Relaxed surfaces of ZnN2Mg2 (R-3m)

Miller indices refer to the conventional cell with roughly a = 3.6 Å, c = 18.6 Å. A slab's termination, or an adsorbate's site, needn't be the most stable one. Unless it was free, the lattice is the bulk crystal's, which may come from another functional.

A (0001) slab (6 Mg, 6 N and 3 Zn atoms), relaxed in r2SCAN:
15
Lattice="3.6049 0 0 -1.8025 3.122 0 0 0 30.7536" pbc="T T F"
Mg 0 0 7.218
N 0 2.081 7.443
Zn 0 2.081 9.276
N 0 2.081 11.096
Mg 1.802 1.041 11.397
Mg 0 2.081 13.257
N 1.802 1.041 13.559
Zn 1.802 1.041 15.377
N 1.802 1.041 17.195
Mg 0 0 17.496
Mg 1.802 1.041 19.357
N 0 0 19.657
Zn 0 0 21.478
N 0 0 23.311
Mg 0 2.081 23.536

A (10-11) slab (10 Mg, 10 N and 5 Zn atoms), relaxed in r2SCAN:
25
Lattice="3.6049 0 0 -1.8025 6.1864 0 0 0 27.9687" pbc="T T F"
Mg 0 3.599 7.34
N 0 1.639 7.728
Zn 1.802 6.041 7.703
N 1.802 4.233 8.017
Mg 1.802 2.022 8.599
Mg 1.802 4.371 10.185
N 1.802 2.275 10.678
Zn 1.802 0.478 10.944
N 0 4.863 11.162
Mg 0 2.758 11.609
Mg 0 4.956 13.291
N 0 2.846 13.716
Zn 0 1.05 13.984
N 1.802 5.441 14.252
Mg 1.802 3.331 14.678
Mg 1.802 5.529 16.359
N 1.802 3.424 16.807
Zn 1.802 1.623 17.025
N 0 6.012 17.291
Mg 0 3.916 17.783
Mg 1.802 0.079 19.37
N 0 4.054 19.951
N 0 0.462 20.241
Zn 0 2.246 20.266
Mg 1.802 4.688 20.628

A (11-20) slab (12 Mg, 12 N and 6 Zn atoms), relaxed in r2SCAN:
30
Lattice="6.2439 0 0 2.0813 6.0982 0 0 0 23.3323" pbc="T T F"
Zn 0 0 7.039
N 6.326 1.809 7.223
N 2 4.29 7.223
Mg 2.053 2.242 7.267
Mg 6.272 3.857 7.267
Zn 3.122 0 8.919
N 3.153 1.818 8.942
N 5.172 4.28 8.942
Mg 5.217 2.063 8.966
Mg 3.108 4.035 8.966
Zn 0 0 10.785
N 6.25 1.818 10.784
Mg 2.089 2.124 10.752
Mg 6.236 3.974 10.752
N 2.075 4.281 10.784
Zn 3.122 0 12.548
N 3.128 1.818 12.548
N 5.197 4.281 12.548
Mg 5.211 2.124 12.58
Mg 3.114 3.974 12.58
Zn 0 0 14.413
N 6.275 1.818 14.39
Mg 2.095 2.063 14.366
Mg 6.23 4.035 14.366
N 2.05 4.28 14.39
N 3.204 1.809 16.11
Mg 5.175 2.242 16.065
Mg 3.15 3.857 16.065
N 5.122 4.29 16.11
Zn 3.122 0 16.293

A (10-10) slab (20 Mg, 20 N and 10 Zn atoms), relaxed in r2SCAN:
50
Lattice="3.6049 0 0 0 18.2947 0 0 0 25.7672" pbc="T T F"
Zn 1.802 5.969 8.05
Mg 0 3.403 8.166
N 1.802 4.146 8.258
N 1.802 7.74 8.336
Mg 1.802 9.74 8.277
N 0 10.281 9.04
Zn 0 12.119 9.079
Mg 0 7.96 9.257
Mg 0 15.881 9.394
N 0 13.874 9.45
N 1.802 16.426 10.14
Zn 1.802 18.27 10.163
N 1.802 1.756 10.417
Mg 1.802 3.856 10.365
Mg 1.802 14.097 10.368
Mg 0 10.041 11.191
N 0 4.221 11.318
Mg 0 2.032 11.427
Zn 0 6.046 11.35
N 0 7.868 11.358
N 1.802 10.37 12.22
Mg 1.802 8.223 12.346
Mg 1.802 16.161 12.291
Zn 1.802 12.181 12.367
N 1.802 14 12.478
N 0 16.491 13.289
Zn 0 0.015 13.4
Mg 0 3.974 13.421
N 0 1.826 13.547
Mg 0 14.33 13.476
Mg 1.802 10.165 14.34
N 1.802 4.328 14.41
Zn 1.802 6.15 14.417
N 1.802 7.975 14.449
Mg 1.802 2.155 14.576
N 0 10.44 15.35
Mg 0 8.341 15.402
Mg 0 16.394 15.399
Zn 0 12.221 15.604
N 0 14.065 15.627
N 1.802 16.617 16.317
Mg 1.802 14.61 16.373
Mg 1.802 4.237 16.51
Zn 1.802 0.077 16.688
N 1.802 1.915 16.727
N 0 4.456 17.431
Mg 0 2.456 17.49
N 0 8.05 17.509
Mg 1.802 8.794 17.601
Zn 0 6.227 17.717
